Relaxed surfaces of Hf6Ni16Ge7 (Fm-3m)

Miller indices refer to the conventional cell with roughly a = 11.5 Å. A slab's termination, or an adsorbate's site, needn't be the most stable one. Unless it was free, the lattice is the bulk crystal's, which may come from another functional.

A (110) slab (21 Ge, 18 Hf and 48 Ni atoms), relaxed in r2SCAN with the first 44 atoms held:
87
Lattice="8.1346 0 0 0 11.5041 0 0 0 25.8742" pbc="T T F"
Ge 0 0 6.07
Ge 4.067 0 6.177
Ge 4.067 5.752 6.179
Hf 0 3.142 6.338
Ni 2.672 3.794 6.288
Ni 5.462 3.794 6.288
Ni 2.672 7.71 6.288
Ni 5.462 7.71 6.288
Hf 0 8.362 6.338
Ni 1.961 1.291 6.396
Ni 6.174 1.291 6.396
Ni 1.961 10.213 6.396
Ni 6.174 10.213 6.396
Ni 4.067 1.944 7.526
Ni 4.067 9.56 7.526
Hf 1.704 5.752 7.866
Hf 6.43 5.752 7.866
Ni 0 1.316 8.186
Ni 0 10.188 8.186
Ge 2.067 2.868 8.319
Ge 6.067 2.868 8.319
Ge 2.067 8.636 8.319
Ge 6.067 8.636 8.319
Ni 4.067 4.412 8.383
Ni 4.067 7.092 8.383
Hf 2.412 0 8.679
Hf 5.722 0 8.679
Ni 0 3.814 8.916
Ni 0 7.69 8.916
Ge 0 0 10.317
Ni 1.328 1.937 10.317
Ni 6.807 1.937 10.317
Hf 4.067 2.36 10.317
Ni 2.14 4.389 10.317
Ni 5.995 4.389 10.317
Ge 0 5.752 10.317
Ge 4.067 5.752 10.317
Ni 2.14 7.115 10.317
Ni 5.995 7.115 10.317
Hf 4.067 9.144 10.317
Ni 1.328 9.567 10.317
Ni 6.807 9.567 10.317
Ni 0 3.815 11.645
Ni 0 7.689 11.645
Hf 2.387 0 11.98
Hf 5.748 0 11.98
Ni 4.067 4.387 12.247
Ni 4.067 7.117 12.247
Ge 2.025 2.881 12.347
Ge 6.11 2.881 12.347
Ge 2.025 8.623 12.347
Ge 6.11 8.623 12.347
Ni 0 1.352 12.492
Ni 0 10.152 12.492
Hf 1.669 5.752 12.718
Hf 6.466 5.752 12.718
Ni 4.067 1.942 13.039
Ni 4.067 9.562 13.039
Ge 4.067 5.752 14.349
Ge 4.067 0 14.357
Ni 1.944 1.382 14.383
Ni 6.191 1.382 14.383
Hf 0 3.407 14.405
Ni 2.72 3.797 14.396
Ni 5.414 3.797 14.396
Ni 2.72 7.707 14.396
Ni 5.414 7.707 14.396
Hf 0 8.097 14.405
Ni 1.944 10.122 14.383
Ni 6.191 10.122 14.383
Ge 0 0 14.452
Ni 4.067 1.913 15.801
Ni 4.067 9.591 15.801
Hf 1.701 5.752 16.018
Hf 6.433 5.752 16.018
Ni 0 1.459 16.334
Ni 0 10.045 16.334
Ni 4.067 4.446 16.405
Ni 4.067 7.059 16.405
Hf 2.224 0 16.527
Hf 5.911 0 16.527
Ge 2.066 2.886 16.564
Ge 6.069 2.886 16.564
Ge 2.066 8.619 16.564
Ge 6.069 8.619 16.564
Ni 0 3.942 16.942
Ni 0 7.562 16.942

A (110) slab (21 Ge, 18 Hf and 48 Ni atoms), relaxed in r2SCAN with the first 45 atoms held:
87
Lattice="8.1346 0 0 0 11.5041 0 0 0 25.8742" pbc="T T F"
Ni 0 3.941 6.434
Ni 0 7.563 6.434
Hf 2.218 0 6.844
Hf 5.916 0 6.844
Ge 2.064 2.885 6.809
Ge 6.071 2.885 6.809
Ge 2.064 8.619 6.809
Ge 6.071 8.619 6.809
Ni 4.067 4.447 6.968
Ni 4.067 7.057 6.968
Ni 0 1.456 7.052
Ni 0 10.048 7.052
Hf 1.7 5.752 7.356
Hf 6.435 5.752 7.356
Ni 4.067 1.915 7.569
Ni 4.067 9.589 7.569
Ge 0 0 8.949
Ge 4.067 0 9.003
Ni 1.939 1.38 8.99
Ni 6.195 1.38 8.99
Hf 0 3.406 8.974
Ni 2.72 3.798 8.976
Ni 5.414 3.798 8.976
Ge 4.067 5.752 9.026
Ni 2.72 7.706 8.976
Ni 5.414 7.706 8.976
Hf 0 8.098 8.974
Ni 1.939 10.124 8.99
Ni 6.195 10.124 8.99
Ni 4.067 1.937 10.317
Ni 4.067 9.567 10.317
Hf 1.669 5.752 10.658
Hf 6.466 5.752 10.658
Ni 0 1.363 10.917
Ni 0 10.141 10.917
Ge 2.034 2.876 11.023
Ge 6.101 2.876 11.023
Ge 2.034 8.628 11.023
Ge 6.101 8.628 11.023
Ni 4.067 4.389 11.129
Ni 4.067 7.115 11.129
Hf 2.399 0 11.388
Hf 5.736 0 11.388
Ni 0 3.815 11.729
Ni 0 7.689 11.729
Ge 0 0 13.034
Hf 4.067 2.385 13.024
Hf 4.067 9.119 13.024
Ni 1.326 1.942 13.05
Ni 6.809 1.942 13.05
Ni 2.124 4.406 13.071
Ni 6.01 4.406 13.071
Ge 0 5.752 13.097
Ge 4.067 5.752 13.064
Ni 2.124 7.098 13.071
Ni 6.01 7.098 13.071
Ni 1.326 9.562 13.05
Ni 6.809 9.562 13.05
Ni 0 3.806 14.472
Ni 0 7.698 14.472
Hf 2.416 0 14.681
Hf 5.719 0 14.681
Ge 2.073 2.866 15.049
Ge 6.062 2.866 15.049
Ni 4.067 4.414 14.996
Ni 4.067 7.09 14.996
Ge 2.073 8.638 15.049
Ge 6.062 8.638 15.049
Ni 0 1.311 15.177
Ni 0 10.193 15.177
Hf 1.707 5.752 15.524
Hf 6.428 5.752 15.524
Ni 4.067 1.944 15.838
Ni 4.067 9.56 15.838
Ni 1.962 1.287 16.968
Ni 6.172 1.287 16.968
Hf 0 3.126 17.036
Hf 0 8.378 17.036
Ni 1.962 10.217 16.968
Ni 6.172 10.217 16.968
Ni 2.674 3.789 17.086
Ni 5.46 3.789 17.086
Ni 2.674 7.715 17.086
Ni 5.46 7.715 17.086
Ge 4.067 0 17.185
Ge 4.067 5.752 17.204
Ge 0 0 17.299

A (110) slab with Cl added as an adsorbate (1 Cl, 21 Ge, 18 Hf and 48 Ni atoms), relaxed in r2SCAN with the first 44 atoms held:
88
Lattice="8.1346 0 0 0 11.5041 0 0 0 25.8742" pbc="T T F"
Ge 0 0 6.07
Ge 4.067 0 6.177
Ge 4.067 5.752 6.179
Hf 0 3.142 6.338
Ni 2.672 3.794 6.288
Ni 5.462 3.794 6.288
Ni 2.672 7.71 6.288
Ni 5.462 7.71 6.288
Hf 0 8.362 6.338
Ni 1.961 1.291 6.396
Ni 6.174 1.291 6.396
Ni 1.961 10.213 6.396
Ni 6.174 10.213 6.396
Ni 4.067 1.944 7.526
Ni 4.067 9.56 7.526
Hf 1.704 5.752 7.866
Hf 6.43 5.752 7.866
Ni 0 1.316 8.186
Ni 0 10.188 8.186
Ge 2.067 2.868 8.319
Ge 6.067 2.868 8.319
Ge 2.067 8.636 8.319
Ge 6.067 8.636 8.319
Ni 4.067 4.412 8.383
Ni 4.067 7.092 8.383
Hf 2.412 0 8.679
Hf 5.722 0 8.679
Ni 0 3.814 8.916
Ni 0 7.69 8.916
Ge 0 0 10.317
Ni 1.328 1.937 10.317
Ni 6.807 1.937 10.317
Hf 4.067 2.36 10.317
Ni 2.14 4.389 10.317
Ni 5.995 4.389 10.317
Ge 0 5.752 10.317
Ge 4.067 5.752 10.317
Ni 2.14 7.115 10.317
Ni 5.995 7.115 10.317
Hf 4.067 9.144 10.317
Ni 1.328 9.567 10.317
Ni 6.807 9.567 10.317
Ni 0 3.815 11.645
Ni 0 7.689 11.645
Hf 2.389 0 11.992
Hf 5.745 0 11.992
Ni 4.067 4.382 12.244
Ni 4.067 7.122 12.244
Ge 2.021 2.873 12.349
Ge 6.113 2.873 12.349
Ge 2.021 8.631 12.349
Ge 6.113 8.631 12.349
Ni 0 1.347 12.496
Ni 0 10.157 12.496
Hf 1.666 5.752 12.709
Hf 6.469 5.752 12.71
Ni 4.067 1.936 13.037
Ni 4.067 9.568 13.037
Ge 4.067 5.752 14.337
Ge 4.067 0 14.392
Ni 1.944 1.369 14.397
Ni 6.191 1.369 14.397
Hf 0 3.395 14.408
Ni 2.711 3.804 14.385
Ni 5.423 3.804 14.385
Ni 2.711 7.7 14.385
Ni 5.423 7.7 14.385
Hf 0 8.109 14.408
Ni 1.944 10.135 14.397
Ni 6.191 10.135 14.396
Ge 0 0 14.472
Ni 4.067 1.989 15.707
Ni 4.067 9.515 15.707
Hf 1.702 5.752 16.008
Hf 6.432 5.752 16.009
Ni 0 1.411 16.356
Ni 4.067 4.451 16.389
Ni 4.067 7.053 16.389
Ni 0 10.094 16.356
Ge 2.049 2.867 16.54
Ge 6.085 2.867 16.54
Ge 2.049 8.637 16.54
Ge 6.085 8.637 16.54
Hf 2.339 0 16.663
Hf 5.794 0 16.663
Ni 0 3.943 16.939
Ni 0 7.561 16.938
Cl 4.066 -0.001 18.579

A (110) slab with Cl added as an adsorbate (1 Cl, 21 Ge, 18 Hf and 48 Ni atoms), relaxed in r2SCAN with the first 45 atoms held:
88
Lattice="8.1346 0 0 0 11.5041 0 0 0 25.8742" pbc="T T F"
Ni 0 3.941 6.434
Ni 0 7.563 6.434
Hf 2.218 0 6.844
Hf 5.916 0 6.844
Ge 2.064 2.885 6.809
Ge 6.071 2.885 6.809
Ge 2.064 8.619 6.809
Ge 6.071 8.619 6.809
Ni 4.067 4.447 6.968
Ni 4.067 7.057 6.968
Ni 0 1.456 7.052
Ni 0 10.048 7.052
Hf 1.7 5.752 7.356
Hf 6.435 5.752 7.356
Ni 4.067 1.915 7.569
Ni 4.067 9.589 7.569
Ge 0 0 8.949
Ge 4.067 0 9.003
Ni 1.939 1.38 8.99
Ni 6.195 1.38 8.99
Hf 0 3.406 8.974
Ni 2.72 3.798 8.976
Ni 5.414 3.798 8.976
Ge 4.067 5.752 9.026
Ni 2.72 7.706 8.976
Ni 5.414 7.706 8.976
Hf 0 8.098 8.974
Ni 1.939 10.124 8.99
Ni 6.195 10.124 8.99
Ni 4.067 1.937 10.317
Ni 4.067 9.567 10.317
Hf 1.669 5.752 10.658
Hf 6.466 5.752 10.658
Ni 0 1.363 10.917
Ni 0 10.141 10.917
Ge 2.034 2.876 11.023
Ge 6.101 2.876 11.023
Ge 2.034 8.628 11.023
Ge 6.101 8.628 11.023
Ni 4.067 4.389 11.129
Ni 4.067 7.115 11.129
Hf 2.399 0 11.388
Hf 5.736 0 11.388
Ni 0 3.815 11.729
Ni 0 7.689 11.729
Ge 0 0 13.034
Ni 1.324 1.943 13.047
Ni 6.811 1.943 13.047
Hf 4.067 2.383 13.025
Hf 4.067 9.122 13.025
Ni 1.324 9.561 13.047
Ni 6.811 9.561 13.047
Ni 2.12 4.41 13.082
Ni 6.014 4.41 13.082
Ge 0 5.752 13.106
Ge 4.067 5.752 13.055
Ni 2.12 7.094 13.082
Ni 6.014 7.094 13.082
Ni 0 3.819 14.478
Ni 0 7.686 14.478
Hf 2.418 0 14.673
Hf 5.717 0 14.673
Ge 2.06 2.865 15.05
Ge 6.075 2.865 15.05
Ni 4.067 4.415 14.988
Ni 4.067 7.089 14.988
Ge 2.06 8.639 15.05
Ge 6.075 8.639 15.05
Ni 0 1.305 15.178
Ni 0 10.199 15.178
Hf 1.735 5.752 15.544
Hf 6.4 5.752 15.544
Ni 4.067 1.921 15.807
Ni 4.067 9.583 15.807
Ni 1.963 1.288 16.967
Ni 6.172 1.288 16.967
Hf 0 3.125 17.033
Hf 0 8.379 17.033
Ni 1.963 10.216 16.967
Ni 6.172 10.216 16.967
Ni 2.761 3.732 17.067
Ni 5.373 3.732 17.067
Ni 2.761 7.772 17.067
Ni 5.373 7.772 17.067
Ge 4.067 0 17.192
Ge 4.067 5.752 17.247
Ge 0 0 17.305
Cl 0 5.752 17.698

A (110) slab with Cl added as an adsorbate (1 Cl, 21 Ge, 18 Hf and 48 Ni atoms), relaxed in r2SCAN with the first 45 atoms held:
88
Lattice="8.1346 0 0 0 11.5041 0 0 0 25.8742" pbc="T T F"
Ni 0 3.941 6.434
Ni 0 7.563 6.434
Hf 2.218 0 6.844
Hf 5.916 0 6.844
Ge 2.064 2.885 6.809
Ge 6.071 2.885 6.809
Ge 2.064 8.619 6.809
Ge 6.071 8.619 6.809
Ni 4.067 4.447 6.968
Ni 4.067 7.057 6.968
Ni 0 1.456 7.052
Ni 0 10.048 7.052
Hf 1.7 5.752 7.356
Hf 6.435 5.752 7.356
Ni 4.067 1.915 7.569
Ni 4.067 9.589 7.569
Ge 0 0 8.949
Ge 4.067 0 9.003
Ni 1.939 1.38 8.99
Ni 6.195 1.38 8.99
Hf 0 3.406 8.974
Ni 2.72 3.798 8.976
Ni 5.414 3.798 8.976
Ge 4.067 5.752 9.026
Ni 2.72 7.706 8.976
Ni 5.414 7.706 8.976
Hf 0 8.098 8.974
Ni 1.939 10.124 8.99
Ni 6.195 10.124 8.99
Ni 4.067 1.937 10.317
Ni 4.067 9.567 10.317
Hf 1.669 5.752 10.658
Hf 6.466 5.752 10.658
Ni 0 1.363 10.917
Ni 0 10.141 10.917
Ge 2.034 2.876 11.023
Ge 6.101 2.876 11.023
Ge 2.034 8.628 11.023
Ge 6.101 8.628 11.023
Ni 4.067 4.389 11.129
Ni 4.067 7.115 11.129
Hf 2.399 0 11.388
Hf 5.736 0 11.388
Ni 0 3.815 11.729
Ni 0 7.689 11.729
Ge 0 0.008 13.037
Hf 4.067 2.386 13.04
Hf 4.067 9.124 13.019
Ni 1.323 9.568 13.046
Ni 6.812 9.568 13.046
Ni 1.33 1.946 13.055
Ni 6.805 1.946 13.055
Ni 2.123 4.4 13.077
Ni 6.012 4.4 13.077
Ge 4.067 5.747 13.065
Ge 0 5.755 13.085
Ni 2.124 7.099 13.069
Ni 6.011 7.099 13.069
Ni 0 3.834 14.47
Ni 0 7.689 14.482
Hf 2.418 0.004 14.681
Hf 5.716 0.004 14.681
Ni 4.067 4.405 14.997
Ni 4.067 7.094 14.989
Ge 2.073 8.645 15.039
Ge 6.061 8.645 15.039
Ge 2.028 2.856 15.084
Ge 6.107 2.856 15.084
Ni 0 1.304 15.172
Ni 0 10.187 15.17
Hf 1.727 5.754 15.486
Hf 6.408 5.754 15.486
Ni 4.067 1.95 15.823
Ni 4.067 9.551 15.846
Ni 1.971 1.267 16.964
Ni 6.163 1.267 16.964
Hf 0 8.397 17.043
Ni 1.965 10.211 16.967
Ni 6.17 10.211 16.967
Ni 2.721 3.793 17.07
Ni 5.414 3.793 17.07
Ni 2.659 7.712 17.075
Ni 5.476 7.712 17.075
Ge 4.067 0 17.18
Ge 4.067 5.779 17.198
Hf 0 3.088 17.255
Ge 0 11.493 17.281
Cl 0 3.556 19.547

A (110) slab with OH added as an adsorbate (21 Ge, 1 H, 18 Hf, 48 Ni and 1 O atoms), relaxed in r2SCAN with the first 44 atoms held:
89
Lattice="8.1346 0 0 0 11.5041 0 0 0 25.8742" pbc="T T F"
Ge 0 0 6.07
Ge 4.067 0 6.177
Ge 4.067 5.752 6.179
Hf 0 3.142 6.338
Ni 2.672 3.794 6.288
Ni 5.462 3.794 6.288
Ni 2.672 7.71 6.288
Ni 5.462 7.71 6.288
Hf 0 8.362 6.338
Ni 1.961 1.291 6.396
Ni 6.174 1.291 6.396
Ni 1.961 10.213 6.396
Ni 6.174 10.213 6.396
Ni 4.067 1.944 7.526
Ni 4.067 9.56 7.526
Hf 1.704 5.752 7.866
Hf 6.43 5.752 7.866
Ni 0 1.316 8.186
Ni 0 10.188 8.186
Ge 2.067 2.868 8.319
Ge 6.067 2.868 8.319
Ge 2.067 8.636 8.319
Ge 6.067 8.636 8.319
Ni 4.067 4.412 8.383
Ni 4.067 7.092 8.383
Hf 2.412 0 8.679
Hf 5.722 0 8.679
Ni 0 3.814 8.916
Ni 0 7.69 8.916
Ge 0 0 10.317
Ni 1.328 1.937 10.317
Ni 6.807 1.937 10.317
Hf 4.067 2.36 10.317
Ni 2.14 4.389 10.317
Ni 5.995 4.389 10.317
Ge 0 5.752 10.317
Ge 4.067 5.752 10.317
Ni 2.14 7.115 10.317
Ni 5.995 7.115 10.317
Hf 4.067 9.144 10.317
Ni 1.328 9.567 10.317
Ni 6.807 9.567 10.317
Ni 0 3.815 11.645
Ni 0 7.689 11.645
Hf 2.387 0 11.989
Hf 5.748 0 11.989
Ni 4.067 4.382 12.245
Ni 4.067 7.12 12.245
Ge 2.019 2.872 12.35
Ge 6.115 2.872 12.35
Ge 2.019 8.632 12.351
Ge 6.116 8.632 12.351
Ni 0 1.345 12.5
Ni 0 10.16 12.502
Hf 1.664 5.752 12.711
Hf 6.471 5.752 12.711
Ni 4.067 1.94 13.034
Ni 4.067 9.563 13.03
Ge 4.067 5.75 14.336
Ge 4.067 -0.001 14.369
Ni 1.94 1.37 14.396
Ni 6.194 1.37 14.396
Hf 0 3.393 14.411
Ni 2.71 3.803 14.386
Ni 5.425 3.803 14.386
Ni 2.705 7.696 14.385
Ni 5.429 7.696 14.385
Hf 0 8.113 14.411
Ni 1.943 10.137 14.399
Ni 6.192 10.137 14.399
Ge 0 0.002 14.49
Ni 4.067 1.991 15.697
Ni 4.067 9.487 15.672
Hf 1.706 5.752 16.008
Hf 6.429 5.752 16.008
Ni 0 1.426 16.368
Ni 4.067 4.451 16.392
Ni 4.067 7.049 16.391
Ni 0 10.098 16.37
Ge 2.049 2.864 16.546
Ge 6.085 2.864 16.546
Ge 2.043 8.647 16.544
Ge 6.092 8.647 16.544
Hf 2.406 0.007 16.666
Hf 5.729 0.007 16.666
Ni 0 3.953 16.942
Ni 0 7.554 16.943
O 4.067 11.425 18.069
H 4.067 10.628 18.616

A (110) slab with OH added as an adsorbate (21 Ge, 1 H, 18 Hf, 48 Ni and 1 O atoms), relaxed in r2SCAN with the first 45 atoms held:
89
Lattice="8.1346 0 0 0 11.5041 0 0 0 25.8742" pbc="T T F"
Ni 0 3.941 6.434
Ni 0 7.563 6.434
Hf 2.218 0 6.844
Hf 5.916 0 6.844
Ge 2.064 2.885 6.809
Ge 6.071 2.885 6.809
Ge 2.064 8.619 6.809
Ge 6.071 8.619 6.809
Ni 4.067 4.447 6.968
Ni 4.067 7.057 6.968
Ni 0 1.456 7.052
Ni 0 10.048 7.052
Hf 1.7 5.752 7.356
Hf 6.435 5.752 7.356
Ni 4.067 1.915 7.569
Ni 4.067 9.589 7.569
Ge 0 0 8.949
Ge 4.067 0 9.003
Ni 1.939 1.38 8.99
Ni 6.195 1.38 8.99
Hf 0 3.406 8.974
Ni 2.72 3.798 8.976
Ni 5.414 3.798 8.976
Ge 4.067 5.752 9.026
Ni 2.72 7.706 8.976
Ni 5.414 7.706 8.976
Hf 0 8.098 8.974
Ni 1.939 10.124 8.99
Ni 6.195 10.124 8.99
Ni 4.067 1.937 10.317
Ni 4.067 9.567 10.317
Hf 1.669 5.752 10.658
Hf 6.466 5.752 10.658
Ni 0 1.363 10.917
Ni 0 10.141 10.917
Ge 2.034 2.876 11.023
Ge 6.101 2.876 11.023
Ge 2.034 8.628 11.023
Ge 6.101 8.628 11.023
Ni 4.067 4.389 11.129
Ni 4.067 7.115 11.129
Hf 2.399 0 11.388
Hf 5.736 0 11.388
Ni 0 3.815 11.729
Ni 0 7.689 11.729
Ge 0 0.001 13.021
Hf 4.067 2.389 13.023
Hf 4.067 9.119 13.021
Ni 1.328 9.564 13.043
Ni 6.806 9.564 13.043
Ni 1.328 1.944 13.051
Ni 6.807 1.944 13.051
Ni 2.116 4.414 13.088
Ni 6.018 4.414 13.088
Ge 0 5.747 13.119
Ge 4.067 5.745 13.065
Ni 2.124 7.087 13.084
Ni 6.01 7.087 13.085
Ni 0 7.719 14.426
Ni 0 3.803 14.492
Hf 2.421 -0.001 14.662
Hf 5.714 -0.001 14.663
Ge 2.077 2.876 15.05
Ge 6.057 2.876 15.05
Ni 4.067 4.422 15.013
Ni 4.067 7.079 15.003
Ge 2.065 8.63 15.043
Ge 6.07 8.63 15.044
Ni 0 1.294 15.16
Ni 0 10.208 15.161
Hf 1.683 5.754 15.6
Hf 6.451 5.753 15.603
Ni 4.067 1.931 15.824
Ni 4.067 9.584 15.79
Ni 1.968 1.263 16.958
Ni 6.167 1.263 16.958
Hf 0 3 17.044
Hf 0.001 8.354 16.997
Ni 1.968 10.208 16.96
Ni 6.167 10.207 16.96
Ni 2.681 3.765 17.094
Ni 5.452 3.765 17.093
O 0.002 6.151 17.126
Ni 2.775 7.787 17.077
Ni 5.359 7.786 17.077
Ge 4.066 5.744 17.238
Ge 4.068 11.495 17.181
Ge 0 11.476 17.306
H 0.009 5.758 18.011

A (110) slab with OH added as an adsorbate (21 Ge, 1 H, 18 Hf, 48 Ni and 1 O atoms), relaxed in r2SCAN with the first 45 atoms held:
89
Lattice="8.1346 0 0 0 11.5041 0 0 0 25.8742" pbc="T T F"
Ni 0 3.941 6.434
Ni 0 7.563 6.434
Hf 2.218 0 6.844
Hf 5.916 0 6.844
Ge 2.064 2.885 6.809
Ge 6.071 2.885 6.809
Ge 2.064 8.619 6.809
Ge 6.071 8.619 6.809
Ni 4.067 4.447 6.968
Ni 4.067 7.057 6.968
Ni 0 1.456 7.052
Ni 0 10.048 7.052
Hf 1.7 5.752 7.356
Hf 6.435 5.752 7.356
Ni 4.067 1.915 7.569
Ni 4.067 9.589 7.569
Ge 0 0 8.949
Ge 4.067 0 9.003
Ni 1.939 1.38 8.99
Ni 6.195 1.38 8.99
Hf 0 3.406 8.974
Ni 2.72 3.798 8.976
Ni 5.414 3.798 8.976
Ge 4.067 5.752 9.026
Ni 2.72 7.706 8.976
Ni 5.414 7.706 8.976
Hf 0 8.098 8.974
Ni 1.939 10.124 8.99
Ni 6.195 10.124 8.99
Ni 4.067 1.937 10.317
Ni 4.067 9.567 10.317
Hf 1.669 5.752 10.658
Hf 6.466 5.752 10.658
Ni 0 1.363 10.917
Ni 0 10.141 10.917
Ge 2.034 2.876 11.023
Ge 6.101 2.876 11.023
Ge 2.034 8.628 11.023
Ge 6.101 8.628 11.023
Ni 4.067 4.389 11.129
Ni 4.067 7.115 11.129
Hf 2.399 0 11.388
Hf 5.736 0 11.388
Ni 0 3.815 11.729
Ni 0 7.689 11.729
Ni 1.322 1.935 13.045
Ni 6.812 1.935 13.045
Hf 4.067 2.38 13.018
Hf 4.067 9.117 13.042
Ge 0 11.494 13.037
Ni 2.124 4.404 13.069
Ni 6.01 4.404 13.069
Ge 0 5.748 13.086
Ge 4.067 5.755 13.066
Ni 2.123 7.105 13.076
Ni 6.011 7.104 13.075
Ni 1.33 9.557 13.056
Ni 6.804 9.557 13.056
Ni 0 3.815 14.482
Ni 0 7.668 14.461
Hf 2.418 11.499 14.681
Hf 5.717 11.499 14.681
Ge 2.074 2.859 15.038
Ge 6.061 2.859 15.038
Ni 4.067 4.408 14.991
Ni 4.067 7.101 14.995
Ge 2.019 8.649 15.09
Ge 6.116 8.649 15.09
Ni 0 1.317 15.167
Ni 0 10.201 15.174
Hf 1.727 5.751 15.491
Hf 6.407 5.751 15.491
Ni 4.067 1.95 15.844
Ni 4.067 9.553 15.821
Ni 1.966 1.294 16.967
Ni 6.169 1.295 16.967
Hf 0 3.112 17.037
Ni 1.971 10.238 16.97
Ni 6.164 10.239 16.969
Ni 2.659 3.787 17.076
Ni 5.476 3.787 17.076
Ni 2.724 7.709 17.064
Ni 5.406 7.709 17.064
Ge 4.067 5.723 17.203
Ge 4.067 11.501 17.181
Ge 0 0.017 17.277
Hf 8.133 8.397 17.314
O 8.109 8.061 19.179
H 8.048 7.926 20.121
